Relaxed structures from a DFT study of an adlayer of CN on Mo(111)

They can include metastable forms and reference structures, such as a clean host or a free molecule. Learned potentials proposed many of the starting structures, and made any amorphous part.

A slab (C19Mo84N19), relaxed in rev-vdW-DF2 with the first 42 atoms held:
122
Lattice="11.7814 0 0 -5.8907 10.203 0 0 0 27.5" pbc="T T F"
Mo 9.257 0.486 6
Mo 1.683 1.943 6
Mo 5.891 3.401 6
Mo -1.683 4.859 6
Mo 2.525 6.316 6
Mo 6.732 7.774 6
Mo -0.841 9.231 6
Mo 6.732 0.972 6.909
Mo -0.841 2.429 6.909
Mo 3.366 3.887 6.909
Mo 7.574 5.344 6.909
Mo 0 6.802 6.909
Mo 4.208 8.26 6.909
Mo -3.366 9.717 6.909
Mo 0 0 7.818
Mo 4.208 1.458 7.818
Mo 8.415 2.915 7.818
Mo 0.842 4.373 7.818
Mo 5.049 5.83 7.818
Mo -2.525 7.288 7.818
Mo 1.683 8.745 7.818
Mo 9.257 0.486 8.727
Mo 1.683 1.943 8.727
Mo 5.891 3.401 8.727
Mo -1.683 4.859 8.727
Mo 2.525 6.316 8.727
Mo 6.732 7.774 8.727
Mo -0.841 9.231 8.727
Mo 6.732 0.972 9.636
Mo -0.841 2.429 9.636
Mo 3.366 3.887 9.636
Mo 7.574 5.344 9.636
Mo 0 6.802 9.636
Mo 4.208 8.26 9.636
Mo -3.366 9.717 9.636
Mo 0 0 10.545
Mo 4.208 1.458 10.545
Mo 8.415 2.915 10.545
Mo 0.842 4.373 10.545
Mo 5.049 5.83 10.545
Mo -2.525 7.288 10.545
Mo 1.683 8.745 10.545
Mo 9.271 0.489 11.445
Mo 6.717 7.765 11.399
Mo -0.846 9.252 11.369
Mo 1.674 1.95 11.465
Mo 5.894 3.409 11.474
Mo -1.668 4.839 11.45
Mo 2.529 6.307 11.474
Mo -0.031 6.788 12.301
Mo 6.758 0.98 12.35
Mo 3.372 3.849 12.436
Mo 7.574 5.314 12.437
Mo 4.208 8.258 12.423
Mo -3.397 9.733 12.383
Mo -0.825 2.417 12.459
Mo -2.498 7.285 13.231
Mo 1.683 8.745 13.204
Mo 4.212 1.476 13.289
Mo 8.435 2.889 13.275
Mo 0.852 4.391 13.321
Mo 5.017 5.802 13.33
Mo 5.878 10.189 13.352
Mo -0.924 9.31 13.941
Mo 6.791 7.826 13.973
Mo 2.396 6.337 14.092
Mo 9.264 0.436 14.191
Mo 1.729 1.861 14.214
Mo 5.975 3.261 14.237
Mo -1.667 4.887 14.213
Mo -0.063 7.01 14.949
Mo 6.71 0.736 15.089
Mo 7.547 5.423 15.072
Mo -0.823 2.444 15.208
Mo 3.362 4.032 15.305
N 4.129 5.981 15.269
Mo -3.178 9.479 15.299
Mo 4.919 8.699 15.678
C 3.646 7.104 15.889
C -3.94 7.59 15.883
N 0.045 9.083 15.878
N 6.541 7.173 15.962
C -1.211 8.633 16.013
N 2.279 2.504 16.122
C 5.22 3.532 16.213
Mo 2.14 8.438 16.178
C 3.483 10.153 16.245
N 9.586 1.29 16.306
C 0.98 2.214 16.329
N 6.442 4.069 16.311
C -1.479 4.154 16.297
N -2.472 5.037 16.3
Mo 4.163 1.778 16.446
Mo 8.333 2.962 16.374
Mo 0.626 4.605 16.439
C 1.008 6.765 16.829
Mo -2.207 7.08 16.985
Mo -0.091 0.588 17.107
C 7.072 1.583 17.106
N -0.22 6.4 17.053
N 3.019 0.233 17.237
N 5.957 1.138 17.211
Mo 5.299 6.004 17.171
C 1.814 0.184 17.391
C 2.443 4.912 17.361
N 3.529 5.155 17.803
N 5.331 8.957 17.906
C 5.085 7.796 18.047
C 2.114 8.887 18.209
C 6.978 6.089 18.32
N -3.679 6.473 18.282
C 3.959 2.396 18.43
C 8.462 3.335 18.402
C 0.286 4.209 18.459
C -1.618 8.264 18.562
C -0.587 1.14 19.005
N 2.186 9.171 19.345
N -1.252 8.962 19.431
N 3.841 2.717 19.548
N 8.464 3.61 19.543
N 0.132 4.183 19.62
N 10.83 1.361 20.1

A slab (C20Mo84N20), relaxed in rev-vdW-DF2 with the first 42 atoms held:
124
Lattice="11.7814 0 0 -5.8907 10.203 0 0 0 27.5" pbc="T T F"
Mo 9.257 0.486 6
Mo 1.683 1.943 6
Mo 5.891 3.401 6
Mo -1.683 4.859 6
Mo 2.525 6.316 6
Mo 6.732 7.774 6
Mo -0.841 9.231 6
Mo 6.732 0.972 6.909
Mo -0.841 2.429 6.909
Mo 3.366 3.887 6.909
Mo 7.574 5.344 6.909
Mo 0 6.802 6.909
Mo 4.208 8.26 6.909
Mo -3.366 9.717 6.909
Mo 0 0 7.818
Mo 4.208 1.458 7.818
Mo 8.415 2.915 7.818
Mo 0.842 4.373 7.818
Mo 5.049 5.83 7.818
Mo -2.525 7.288 7.818
Mo 1.683 8.745 7.818
Mo 9.257 0.486 8.727
Mo 1.683 1.943 8.727
Mo 5.891 3.401 8.727
Mo -1.683 4.859 8.727
Mo 2.525 6.316 8.727
Mo 6.732 7.774 8.727
Mo -0.841 9.231 8.727
Mo 6.732 0.972 9.636
Mo -0.841 2.429 9.636
Mo 3.366 3.887 9.636
Mo 7.574 5.344 9.636
Mo 0 6.802 9.636
Mo 4.208 8.26 9.636
Mo -3.366 9.717 9.636
Mo 0 0 10.545
Mo 4.208 1.458 10.545
Mo 8.415 2.915 10.545
Mo 0.842 4.373 10.545
Mo 5.049 5.83 10.545
Mo -2.525 7.288 10.545
Mo 1.683 8.745 10.545
Mo 9.257 0.494 11.412
Mo 1.683 1.943 11.393
Mo 6.706 7.764 11.434
Mo -0.85 9.23 11.383
Mo 5.899 3.413 11.466
Mo -1.691 4.855 11.469
Mo 2.544 6.297 11.469
Mo 6.7 0.965 12.386
Mo -0.836 2.441 12.397
Mo 3.4 3.902 12.416
Mo 7.587 5.369 12.428
Mo 0.004 6.778 12.398
Mo 4.164 8.255 12.42
Mo -3.404 9.728 12.368
Mo 11.751 0.005 13.236
Mo 1.666 8.751 13.224
Mo 4.223 1.489 13.273
Mo 8.434 2.928 13.259
Mo 0.855 4.354 13.268
Mo -2.56 7.263 13.293
Mo 5.066 5.806 13.359
Mo 9.136 0.581 14.047
Mo 1.752 2.008 14.036
Mo -0.955 9.262 13.959
Mo 5.979 3.408 14.143
Mo 6.603 7.821 14.111
Mo -1.633 4.771 14.242
Mo 2.555 6.214 14.234
Mo 0.043 6.909 14.996
Mo -0.805 2.079 15.138
Mo 4.039 8.464 15.107
Mo -3.439 9.724 15.087
Mo 7.701 5.492 15.191
Mo 3.473 3.784 15.261
Mo 6.69 0.413 15.497
N -0.369 8.823 15.87
C 1.345 1.338 16.032
C 6.322 2.427 15.982
N 9.954 0.263 16.066
N 1.979 2.548 16.122
N 5.03 2.653 16.09
Mo 8.313 2.813 16.147
N -0.915 5.439 16.116
N 6.844 7.116 16.103
C -4.671 8.454 16.148
C 2.79 10.034 16.123
C -2.015 6.129 16.162
N 3.017 6.997 16.238
C -1.678 9.202 16.211
C 1.742 6.49 16.269
Mo 4.957 6.154 16.36
Mo 0.893 4.466 16.456
Mo 3.849 1.17 16.713
Mo 5.974 10.035 16.796
C -1.641 3.092 16.968
Mo 1.54 8.538 17.048
C 7.367 4.258 17.119
N 6.446 5.014 17.141
N -0.456 3.058 17.207
Mo -2.976 7.54 17.197
C 2.679 4.552 17.344
N 3.851 4.787 17.437
C 5.432 0.504 17.649
N 6.535 0.042 17.781
C 5.192 8.332 17.792
C 8.317 2.064 18.107
C -1.117 7.603 18.145
N 5.088 7.231 18.228
C -4.271 9.613 18.189
N 0.037 7.722 18.298
C 0.572 5.003 18.461
C -0.304 0.752 18.64
C 3.264 1.899 18.55
N -3.319 9.173 18.735
N -3.447 6.409 18.77
C 2.633 8.684 18.773
N 8.31 1.782 19.245
N 2.905 2.425 19.536
N 0.385 5.139 19.606
N -0.433 1.236 19.7
C 8.072 5.77 19.745
N 3.072 8.785 19.857

A slab (C20Mo84N20), relaxed in rev-vdW-DF2 with the first 42 atoms held:
124
Lattice="11.7814 0 0 -5.8907 10.203 0 0 0 27.5" pbc="T T F"
Mo 9.257 0.486 6
Mo 1.683 1.943 6
Mo 5.891 3.401 6
Mo -1.683 4.859 6
Mo 2.525 6.316 6
Mo 6.732 7.774 6
Mo -0.841 9.231 6
Mo 6.732 0.972 6.909
Mo -0.841 2.429 6.909
Mo 3.366 3.887 6.909
Mo 7.574 5.344 6.909
Mo 0 6.802 6.909
Mo 4.208 8.26 6.909
Mo -3.366 9.717 6.909
Mo 0 0 7.818
Mo 4.208 1.458 7.818
Mo 8.415 2.915 7.818
Mo 0.842 4.373 7.818
Mo 5.049 5.83 7.818
Mo -2.525 7.288 7.818
Mo 1.683 8.745 7.818
Mo 9.257 0.486 8.727
Mo 1.683 1.943 8.727
Mo 5.891 3.401 8.727
Mo -1.683 4.859 8.727
Mo 2.525 6.316 8.727
Mo 6.732 7.774 8.727
Mo -0.841 9.231 8.727
Mo 6.732 0.972 9.636
Mo -0.841 2.429 9.636
Mo 3.366 3.887 9.636
Mo 7.574 5.344 9.636
Mo 0 6.802 9.636
Mo 4.208 8.26 9.636
Mo -3.366 9.717 9.636
Mo 0 0 10.545
Mo 4.208 1.458 10.545
Mo 8.415 2.915 10.545
Mo 0.842 4.373 10.545
Mo 5.049 5.83 10.545
Mo -2.525 7.288 10.545
Mo 1.683 8.745 10.545
Mo 6.697 7.759 11.394
Mo -0.826 9.236 11.361
Mo 9.289 0.512 11.454
Mo 1.663 1.942 11.456
Mo 5.885 3.409 11.47
Mo -1.671 4.843 11.477
Mo 2.534 6.295 11.463
Mo -3.42 9.716 12.343
Mo 6.754 0.985 12.389
Mo -0.819 2.44 12.423
Mo 3.343 3.855 12.426
Mo 7.562 5.314 12.358
Mo 0.026 6.807 12.37
Mo 4.191 8.269 12.416
Mo -2.55 7.266 13.217
Mo 1.769 8.758 13.204
Mo 4.195 1.483 13.25
Mo 8.43 2.973 13.304
Mo 0.847 4.365 13.315
Mo 5 5.783 13.354
Mo 5.881 10.191 13.367
Mo -0.957 9.294 13.904
Mo 6.656 7.653 13.976
Mo 9.267 0.6 14.202
Mo 1.684 1.887 14.215
Mo 5.919 3.377 14.176
Mo -1.648 4.92 14.182
Mo 2.512 6.237 14.19
Mo 0.065 7.162 14.989
Mo -3.361 9.626 14.994
Mo 6.822 0.633 15.114
Mo 7.491 5.373 15.108
Mo -0.931 2.57 15.16
Mo 3.395 3.705 15.284
Mo 4.185 8.511 15.334
C 6.371 9.016 15.602
N -0.205 9.147 15.829
N -2.602 6.079 15.856
N -4.444 8.085 15.887
N 5.09 2.436 16.095
C 6.396 2.454 16.097
Mo 4.766 6.009 16.137
N 2.946 7.038 16.092
C 8.741 0.048 16.194
N 2.138 2.349 16.215
C -1.32 6.184 16.23
C 1.642 6.704 16.233
C -1.53 9.453 16.183
C 0.829 2.565 16.264
Mo 0.495 4.811 16.443
N 9.566 1.107 16.474
Mo 8.275 2.826 16.572
Mo -0.174 0.48 16.66
Mo 3.706 1.242 16.857
C -1.349 3.869 17.013
N 6.374 5.273 17.037
Mo -2.633 7.747 17.041
C 7.19 4.391 17.134
Mo 1.559 8.826 17.07
C 2.38 4.683 17.155
N 3.582 4.767 17.304
N 5.031 7.654 17.404
C 5.097 8.844 17.526
C -4.259 10.172 17.614
N -2.157 3.828 17.91
N 6.398 0.104 18.014
C 5.319 0.569 17.975
N -3.336 9.618 18.125
C -0.915 7.746 18.199
N 0.24 7.83 18.393
C 7.877 2.196 18.52
C 0.371 5.035 18.505
C -0.309 1.217 18.612
N -3.542 6.995 18.643
C 3.209 2.107 18.679
C 2.788 8.885 18.729
C 7.704 6.504 19.591
N -0.387 1.681 19.685
N 7.709 1.958 19.653
N 2.939 2.653 19.679
N 0.346 5.103 19.676
N 3.416 8.914 19.721

A slab (C20Mo84N20), relaxed in rev-vdW-DF2 with the first 42 atoms held:
124
Lattice="11.7814 0 0 -5.8907 10.203 0 0 0 27.5" pbc="T T F"
Mo 9.257 0.486 6
Mo 1.683 1.943 6
Mo 5.891 3.401 6
Mo -1.683 4.859 6
Mo 2.525 6.316 6
Mo 6.732 7.774 6
Mo -0.841 9.231 6
Mo 6.732 0.972 6.909
Mo -0.841 2.429 6.909
Mo 3.366 3.887 6.909
Mo 7.574 5.344 6.909
Mo 0 6.802 6.909
Mo 4.208 8.26 6.909
Mo -3.366 9.717 6.909
Mo 0 0 7.818
Mo 4.208 1.458 7.818
Mo 8.415 2.915 7.818
Mo 0.842 4.373 7.818
Mo 5.049 5.83 7.818
Mo -2.525 7.288 7.818
Mo 1.683 8.745 7.818
Mo 9.257 0.486 8.727
Mo 1.683 1.943 8.727
Mo 5.891 3.401 8.727
Mo -1.683 4.859 8.727
Mo 2.525 6.316 8.727
Mo 6.732 7.774 8.727
Mo -0.841 9.231 8.727
Mo 6.732 0.972 9.636
Mo -0.841 2.429 9.636
Mo 3.366 3.887 9.636
Mo 7.574 5.344 9.636
Mo 0 6.802 9.636
Mo 4.208 8.26 9.636
Mo -3.366 9.717 9.636
Mo 0 0 10.545
Mo 4.208 1.458 10.545
Mo 8.415 2.915 10.545
Mo 0.842 4.373 10.545
Mo 5.049 5.83 10.545
Mo -2.525 7.288 10.545
Mo 1.683 8.745 10.545
Mo 9.243 0.497 11.414
Mo 1.697 1.94 11.367
Mo 6.702 7.753 11.428
Mo -0.843 9.239 11.372
Mo 5.897 3.4 11.502
Mo -1.683 4.848 11.477
Mo 2.545 6.307 11.454
Mo -3.414 9.686 12.325
Mo 6.718 0.995 12.413
Mo -0.842 2.439 12.39
Mo 3.407 3.895 12.417
Mo 7.588 5.354 12.436
Mo 0.005 6.763 12.393
Mo 4.152 8.27 12.446
Mo 11.741 0.006 13.226
Mo 1.665 8.743 13.225
Mo 4.253 1.476 13.342
Mo 8.428 2.933 13.3
Mo 0.887 4.365 13.254
Mo 5.047 5.791 13.324
Mo -2.552 7.286 13.254
Mo 1.7 1.875 13.922
Mo -1.007 9.203 13.928
Mo 9.199 0.617 14.061
Mo 6.558 7.825 14.107
Mo -1.562 4.749 14.248
Mo 2.538 6.248 14.23
Mo 6.03 3.486 14.348
Mo 0.037 6.97 15.011
Mo 7.782 5.493 15.141
Mo -3.49 9.711 15.122
Mo 3.311 3.646 15.203
Mo 3.952 8.556 15.212
Mo 6.65 0.533 15.259
Mo -0.614 2.185 15.252
C 5.034 1.936 15.456
N 1.49 2.661 15.837
N -0.47 8.904 15.888
N 9.948 0.415 16.118
N -0.962 5.506 16.13
C -2.108 6.111 16.143
N 6.792 7.025 16.074
C 8.618 0.019 16.162
C 1.416 1.336 16.155
Mo 8.548 2.433 16.216
Mo 4.875 6.034 16.205
N 3.003 6.984 16.184
C -4.712 8.368 16.185
C -1.762 9.216 16.198
N 4.021 1.92 16.253
C 1.72 6.585 16.284
C 7.156 3.731 16.44
N 6.249 4.58 16.408
Mo 0.827 4.59 16.492
Mo 5.972 9.977 16.902
Mo 1.382 8.757 16.991
C -1.614 3.076 17.195
C 2.669 4.434 17.297
N 3.853 4.647 17.326
Mo -3.103 7.449 17.263
Mo 3.124 0.509 17.5
N -0.449 3.2 17.451
C 5.043 8.251 17.686
N 6.249 0.198 17.756
C 5.1 0.391 18.006
N 4.973 7.12 18.057
C 8.137 2.081 18.224
C -1.211 7.57 18.163
N -0.068 7.816 18.227
C -4.403 9.454 18.317
C 0.662 5.228 18.481
N 8.052 6.133 18.607
C 11.398 0.657 18.744
C 2.503 8.887 18.712
C 2.754 2.076 18.828
N -3.419 9.033 18.899
N 7.941 1.979 19.376
C 7.532 5.387 19.383
N 2.602 2.943 19.605
N 0.574 5.411 19.632
N -0.603 1.138 19.789
N 3.028 8.912 19.761

A slab (C21Mo84N21), relaxed in rev-vdW-DF2 with the first 42 atoms held:
126
Lattice="11.7814 0 0 -5.8907 10.203 0 0 0 27.5" pbc="T T F"
Mo 9.257 0.486 6
Mo 1.683 1.943 6
Mo 5.891 3.401 6
Mo -1.683 4.859 6
Mo 2.525 6.316 6
Mo 6.732 7.774 6
Mo -0.841 9.231 6
Mo 6.732 0.972 6.909
Mo -0.841 2.429 6.909
Mo 3.366 3.887 6.909
Mo 7.574 5.344 6.909
Mo 0 6.802 6.909
Mo 4.208 8.26 6.909
Mo -3.366 9.717 6.909
Mo 0 0 7.818
Mo 4.208 1.458 7.818
Mo 8.415 2.915 7.818
Mo 0.842 4.373 7.818
Mo 5.049 5.83 7.818
Mo -2.525 7.288 7.818
Mo 1.683 8.745 7.818
Mo 9.257 0.486 8.727
Mo 1.683 1.943 8.727
Mo 5.891 3.401 8.727
Mo -1.683 4.859 8.727
Mo 2.525 6.316 8.727
Mo 6.732 7.774 8.727
Mo -0.841 9.231 8.727
Mo 6.732 0.972 9.636
Mo -0.841 2.429 9.636
Mo 3.366 3.887 9.636
Mo 7.574 5.344 9.636
Mo 0 6.802 9.636
Mo 4.208 8.26 9.636
Mo -3.366 9.717 9.636
Mo 0 0 10.545
Mo 4.208 1.458 10.545
Mo 8.415 2.915 10.545
Mo 0.842 4.373 10.545
Mo 5.049 5.83 10.545
Mo -2.525 7.288 10.545
Mo 1.683 8.745 10.545
Mo 9.263 0.502 11.407
Mo -1.685 4.838 11.4
Mo 2.536 6.304 11.382
Mo -0.852 9.238 11.399
Mo 1.679 1.95 11.507
Mo 5.879 3.378 11.456
Mo 6.727 7.785 11.456
Mo 4.246 8.302 12.329
Mo 6.718 0.975 12.406
Mo -0.817 2.434 12.436
Mo 7.561 5.326 12.424
Mo 0 6.784 12.354
Mo -3.373 9.713 12.429
Mo 3.384 3.835 12.454
Mo -2.554 7.274 13.197
Mo 1.715 8.761 13.188
Mo 8.372 2.882 13.287
Mo 5.079 5.827 13.272
Mo 5.898 10.183 13.324
Mo 4.19 1.415 13.352
Mo 0.845 4.434 13.388
Mo 2.674 6.387 13.91
Mo -1.701 4.84 14.018
Mo -0.82 9.166 14.042
Mo 9.246 0.535 14.06
Mo 5.89 3.317 14.215
Mo 6.666 7.798 14.205
Mo 1.688 1.831 14.255
Mo 7.666 5.334 15.094
Mo 4.035 8.381 15.07
Mo 6.69 0.72 15.249
Mo -1.032 2.534 15.168
Mo 3.276 4.048 15.2
Mo -0.291 6.715 15.187
Mo -3.191 9.484 15.289
C 1.515 5.523 15.489
N 1.79 6.883 15.673
N -2.014 5.577 15.912
C 8.714 0.059 16.018
N 6.767 6.942 16.135
C -3.898 7.616 16.122
C -1.328 8.621 16.066
N -0.122 9.27 16.12
C 0.748 2.201 16.238
C 5.148 3.592 16.245
N 6.457 3.943 16.198
N 9.54 1.127 16.269
N 1.996 2.742 16.257
C -1.561 4.286 16.257
Mo -0.157 0.311 16.417
Mo 3.966 1.87 16.497
Mo 5.1 5.848 16.491
Mo 8.347 2.968 16.677
Mo 1.677 8.623 16.706
Mo 0.571 4.265 16.889
C 1.683 0.059 17.099
N 4.914 8.814 17.087
C 5.761 1.469 17.222
C 4.534 7.666 17.164
N 2.862 0.316 17.255
N 6.957 1.565 17.357
C 3.342 5.278 17.426
Mo -2.322 7.243 17.432
N -0.202 6.284 17.637
C 0.555 7.213 17.758
C 8.466 4.58 17.971
N 2.321 5.027 17.964
C -0.178 0.799 18.44
C 5.665 5.404 18.43
C 3.723 2.448 18.487
N 9.154 2.48 18.479
N -2.87 5.55 18.482
C -3.864 7.948 18.605
C 2.295 9.141 18.593
C -1.468 8.651 18.681
C 0.067 3.95 18.862
N 6.973 8.251 19.232
N -0.863 9.451 19.292
N 6.001 4.984 19.471
N -0.056 0.943 19.597
C 9.217 2.127 19.617
N 3.533 2.707 19.612
N 2.704 9.365 19.671
N -0.221 4.037 19.998

A slab (C21Mo84N21), relaxed in rev-vdW-DF2 with the first 42 atoms held:
126
Lattice="11.7814 0 0 -5.8907 10.203 0 0 0 27.5" pbc="T T F"
Mo 9.257 0.486 6
Mo 1.683 1.943 6
Mo 5.891 3.401 6
Mo -1.683 4.859 6
Mo 2.525 6.316 6
Mo 6.732 7.774 6
Mo -0.841 9.231 6
Mo 6.732 0.972 6.909
Mo -0.841 2.429 6.909
Mo 3.366 3.887 6.909
Mo 7.574 5.344 6.909
Mo 0 6.802 6.909
Mo 4.208 8.26 6.909
Mo -3.366 9.717 6.909
Mo 0 0 7.818
Mo 4.208 1.458 7.818
Mo 8.415 2.915 7.818
Mo 0.842 4.373 7.818
Mo 5.049 5.83 7.818
Mo -2.525 7.288 7.818
Mo 1.683 8.745 7.818
Mo 9.257 0.486 8.727
Mo 1.683 1.943 8.727
Mo 5.891 3.401 8.727
Mo -1.683 4.859 8.727
Mo 2.525 6.316 8.727
Mo 6.732 7.774 8.727
Mo -0.841 9.231 8.727
Mo 6.732 0.972 9.636
Mo -0.841 2.429 9.636
Mo 3.366 3.887 9.636
Mo 7.574 5.344 9.636
Mo 0 6.802 9.636
Mo 4.208 8.26 9.636
Mo -3.366 9.717 9.636
Mo 0 0 10.545
Mo 4.208 1.458 10.545
Mo 8.415 2.915 10.545
Mo 0.842 4.373 10.545
Mo 5.049 5.83 10.545
Mo -2.525 7.288 10.545
Mo 1.683 8.745 10.545
Mo 9.269 0.488 11.42
Mo 5.884 3.4 11.397
Mo 2.518 6.315 11.355
Mo -0.844 9.238 11.447
Mo 1.677 1.932 11.476
Mo -1.683 4.878 11.456
Mo 6.762 7.794 11.473
Mo 6.727 0.968 12.399
Mo -0.842 2.423 12.412
Mo 3.357 3.856 12.359
Mo 7.579 5.361 12.432
Mo -0.019 6.83 12.403
Mo 4.222 8.251 12.417
Mo -3.353 9.726 12.442
Mo 8.409 2.929 13.199
Mo 5.082 5.848 13.2
Mo 4.211 1.482 13.312
Mo 0.823 4.359 13.286
Mo -2.491 7.302 13.338
Mo 1.691 8.756 13.26
Mo 5.878 10.177 13.314
Mo 2.506 6.229 13.882
Mo 5.835 3.369 14.038
Mo 9.212 0.434 14.075
Mo -1.682 4.939 14.116
Mo 1.703 2.026 14.172
Mo 6.755 7.797 14.22
Mo -0.742 9.348 14.172
Mo -1.025 2.33 15.086
Mo 3.507 4.042 15.148
Mo -3.381 9.637 15.117
Mo 7.372 5.226 15.218
Mo 0.174 6.913 15.223
Mo 4.095 8.232 15.196
Mo 6.9 1.311 15.252
N 3.372 6.183 15.828
C 2.295 7.028 15.819
C -2.533 4.947 16.021
C 9.036 1.079 16.069
C 0.749 1.984 16.107
N 6.64 3.336 16.088
C 5.586 4.205 16.076
N -0.36 8.705 16.094
N 1.689 1.034 16.189
C 5.852 7.932 16.219
C -1.656 9.1 16.188
N -1.625 3.962 16.304
N 6.74 6.891 16.306
N 3.472 9.949 16.331
Mo 3.878 1.216 16.411
Mo 0.529 4.094 16.374
Mo -2.84 6.992 16.619
Mo 1.612 8.82 16.769
Mo 5.781 9.984 16.755
C 2.351 3.718 17.012
C 5.67 0.969 17.145
Mo 8.606 2.841 17.149
N 3.346 3.024 17.116
N 0.068 5.926 17.172
Mo 5.037 5.9 17.186
C -0.994 6.518 17.201
N 6.761 0.468 17.325
C -4.426 9.133 17.792
C 10.255 2.025 18.096
C 2.787 7.615 18.062
N -3.57 8.37 18.057
N -0.622 1.277 18.156
C 8.547 5.583 18.177
N 3.396 6.635 18.329
C 3.494 0.808 18.42
C 0.378 3.817 18.46
C 5.286 4.324 18.504
C 0.58 8.397 18.527
C 5.015 9.21 18.537
N 8.446 4.475 18.56
C 8.181 1.797 18.899
C 6.04 6.475 18.913
N 5.492 3.357 19.136
N -0.091 8.181 19.464
N 3.229 0.715 19.557
N 0.324 3.837 19.629
N 4.514 9.009 19.576
N 8 1.228 19.911
N 6.608 6.769 19.896

A slab (C21Mo84N21), relaxed in rev-vdW-DF2 with the first 42 atoms held:
126
Lattice="11.7814 0 0 -5.8907 10.203 0 0 0 27.5" pbc="T T F"
Mo 9.257 0.486 6
Mo 1.683 1.943 6
Mo 5.891 3.401 6
Mo -1.683 4.859 6
Mo 2.525 6.316 6
Mo 6.732 7.774 6
Mo -0.841 9.231 6
Mo 6.732 0.972 6.909
Mo -0.841 2.429 6.909
Mo 3.366 3.887 6.909
Mo 7.574 5.344 6.909
Mo 0 6.802 6.909
Mo 4.208 8.26 6.909
Mo -3.366 9.717 6.909
Mo 0 0 7.818
Mo 4.208 1.458 7.818
Mo 8.415 2.915 7.818
Mo 0.842 4.373 7.818
Mo 5.049 5.83 7.818
Mo -2.525 7.288 7.818
Mo 1.683 8.745 7.818
Mo 9.257 0.486 8.727
Mo 1.683 1.943 8.727
Mo 5.891 3.401 8.727
Mo -1.683 4.859 8.727
Mo 2.525 6.316 8.727
Mo 6.732 7.774 8.727
Mo -0.841 9.231 8.727
Mo 6.732 0.972 9.636
Mo -0.841 2.429 9.636
Mo 3.366 3.887 9.636
Mo 7.574 5.344 9.636
Mo 0 6.802 9.636
Mo 4.208 8.26 9.636
Mo -3.366 9.717 9.636
Mo 0 0 10.545
Mo 4.208 1.458 10.545
Mo 8.415 2.915 10.545
Mo 0.842 4.373 10.545
Mo 5.049 5.83 10.545
Mo -2.525 7.288 10.545
Mo 1.683 8.745 10.545
Mo 9.266 0.502 11.416
Mo -1.692 4.842 11.392
Mo 2.54 6.311 11.358
Mo -0.856 9.239 11.391
Mo 1.688 1.93 11.494
Mo 5.88 3.388 11.465
Mo 6.73 7.781 11.483
Mo -0.004 6.786 12.329
Mo 6.731 0.984 12.4
Mo -0.805 2.407 12.434
Mo 3.372 3.851 12.445
Mo 7.557 5.336 12.418
Mo 4.241 8.296 12.374
Mo -3.372 9.705 12.433
Mo -2.528 7.269 13.23
Mo 1.69 8.761 13.184
Mo 4.199 1.427 13.344
Mo 8.384 2.893 13.29
Mo 0.845 4.385 13.291
Mo 5.047 5.839 13.297
Mo 5.911 10.165 13.348
Mo 2.587 6.393 13.88
Mo -1.647 4.835 13.976
Mo -0.796 9.196 14.019
Mo 9.27 0.509 14.088
Mo 5.886 3.352 14.204
Mo 1.692 1.862 14.254
Mo 6.66 7.78 14.262
Mo -1.002 2.536 15.143
Mo 7.696 5.333 15.091
Mo 6.673 0.856 15.207
Mo 3.29 4.106 15.202
Mo 3.981 8.264 15.187
Mo -0.249 6.712 15.284
Mo -3.219 9.517 15.258
C 1.722 5.793 15.661
C -2.016 5.527 15.867
N 2.272 7.057 15.894
C 8.713 0.087 16.046
C -1.353 8.717 15.981
C -3.795 7.609 16.105
N -0.21 9.488 16.073
C 0.778 2.237 16.229
C 5.168 3.624 16.246
N 6.492 3.973 16.196
N -1.524 4.265 16.245
N 6.905 6.907 16.233
N 9.548 1.135 16.273
N 2.013 2.778 16.256
Mo -0.148 0.355 16.403
Mo 3.972 1.914 16.508
Mo 5.237 5.818 16.63
Mo 1.527 8.73 16.595
Mo 8.391 3.013 16.716
Mo 0.611 4.404 16.823
C 1.694 0.077 17.079
N 4.899 8.847 17.148
N 2.873 0.342 17.224
C 5.774 1.552 17.252
N 6.972 1.668 17.337
C 4.767 7.665 17.297
C 3.431 5.293 17.546
N -0.229 6.2 17.509
Mo -2.091 7.319 17.527
C 0.097 7.42 17.472
C 8.455 4.643 18.027
N 2.365 5.031 17.979
C -0.168 0.82 18.434
C 3.704 2.463 18.501
N 9.193 2.485 18.489
N -2.812 5.597 18.487
C 2.167 8.914 18.531
C 5.767 5.311 18.553
C -3.727 7.988 18.644
C 0.117 3.945 18.773
C -1.425 8.781 18.844
N -4.708 8.265 19.222
N -0.949 9.676 19.438
N -0.06 0.918 19.598
C 9.174 2.067 19.608
N 3.507 2.701 19.629
N 6.078 4.862 19.591
N 2.613 8.958 19.617
N -0.155 3.953 19.914
